Relaxed structures: Mg5Zn3

In Mg5Zn3, one Mg atom in 20 (8-fold site) was replaced by Sn or Au. All runs used one cell of 32 atoms, in which the atoms and the lattice relaxed.

Mg5Zn3 (P63/mcm), relaxed in r2SCAN:
{"group": "P6_3/mcm", "cell": {"a": 7.979, "c": 5.552}, "sites": [["Mg", "4d", "1/3", "2/3", 0], ["Mg", "6g", 0, 0.2471, 0.75], ["Zn", "6g", 0, 0.3976, 0.25]]}

Mg5Zn3 (P63/mcm), relaxed in PBEsol:
{"group": "P6_3/mcm", "cell": {"a": 7.963, "c": 5.536}, "sites": [["Mg", "4d", "1/3", "2/3", 0], ["Mg", "6g", 0, 0.2464, 0.25], ["Zn", "6g", 0, 0.3981, 0.75]]}

Sn substituting for Mg (8-fold site) in Mg5Zn3 (P63/mcm), 1 in 20, relaxed in r2SCAN:
{"group": "P312", "cell": {"a": 8.024, "c": 11.042}, "sites": [["Mg", "1d", "1/3", "2/3", 0.5], ["Mg", "1e", "2/3", "1/3", 0], ["Mg", "1f", "2/3", "1/3", 0.5], ["Mg", "2h", "1/3", "2/3", 0.2516], ["Mg", "2i", "2/3", "1/3", 0.2503], ["Mg", "6l", 0.0011, 0.2473, 0.623], ["Mg", "6l", 0.2435, 0.0022, 0.1255], ["Sn", "1c", "1/3", "2/3", 0], ["Zn", "6l", 0.3983, 0.0001, 0.3718], ["Zn", "6l", 0.4001, 0.0045, 0.8712]]}

Sn substituting for Mg (8-fold site) in Mg5Zn3 (P63/mcm), 1 in 20, relaxed in PBEsol:
{"group": "P312", "cell": {"a": 8.008, "c": 11.017}, "sites": [["Mg", "1d", "1/3", "2/3", 0.5], ["Mg", "1e", "2/3", "1/3", 0], ["Mg", "1f", "2/3", "1/3", 0.5], ["Mg", "2h", "1/3", "2/3", 0.2518], ["Mg", "2i", "2/3", "1/3", 0.2504], ["Mg", "6l", 0.0008, 0.2465, 0.6232], ["Mg", "6l", 0.2432, 0.0017, 0.1253], ["Sn", "1c", "1/3", "2/3", 0], ["Zn", "6l", 0.3986, 0.0001, 0.372], ["Zn", "6l", 0.4003, 0.0044, 0.8713]]}

Au substituting for Mg (8-fold site) in Mg5Zn3 (P63/mcm), 1 in 20, relaxed in r2SCAN:
{"group": "P312", "cell": {"a": 7.948, "c": 11.015}, "sites": [["Au", "1c", "1/3", "2/3", 0], ["Mg", "1d", "1/3", "2/3", 0.5], ["Mg", "1e", "2/3", "1/3", 0], ["Mg", "1f", "2/3", "1/3", 0.5], ["Mg", "2h", "1/3", "2/3", 0.2441], ["Mg", "2i", "2/3", "1/3", 0.2485], ["Mg", "6l", 0.0008, 0.2488, 0.6262], ["Mg", "6l", 0.245, 0.003, 0.1259], ["Zn", "6l", 0.0003, 0.3983, 0.374], ["Zn", "6l", 0.0049, 0.4025, 0.8821]]}

Au substituting for Mg (8-fold site) in Mg5Zn3 (P63/mcm), 1 in 20, relaxed in PBEsol:
{"group": "P312", "cell": {"a": 7.931, "c": 10.98}, "sites": [["Au", "1c", "1/3", "2/3", 0], ["Mg", "1d", "1/3", "2/3", 0.5], ["Mg", "1e", "2/3", "1/3", 0], ["Mg", "1f", "2/3", "1/3", 0.5], ["Mg", "2h", "1/3", "2/3", 0.2443], ["Mg", "2i", "2/3", "1/3", 0.2484], ["Mg", "6l", 0.0007, 0.2481, 0.6263], ["Mg", "6l", 0.2447, 0.0027, 0.1257], ["Zn", "6l", 0.0003, 0.3987, 0.3739], ["Zn", "6l", 0.005, 0.4029, 0.8823]]}
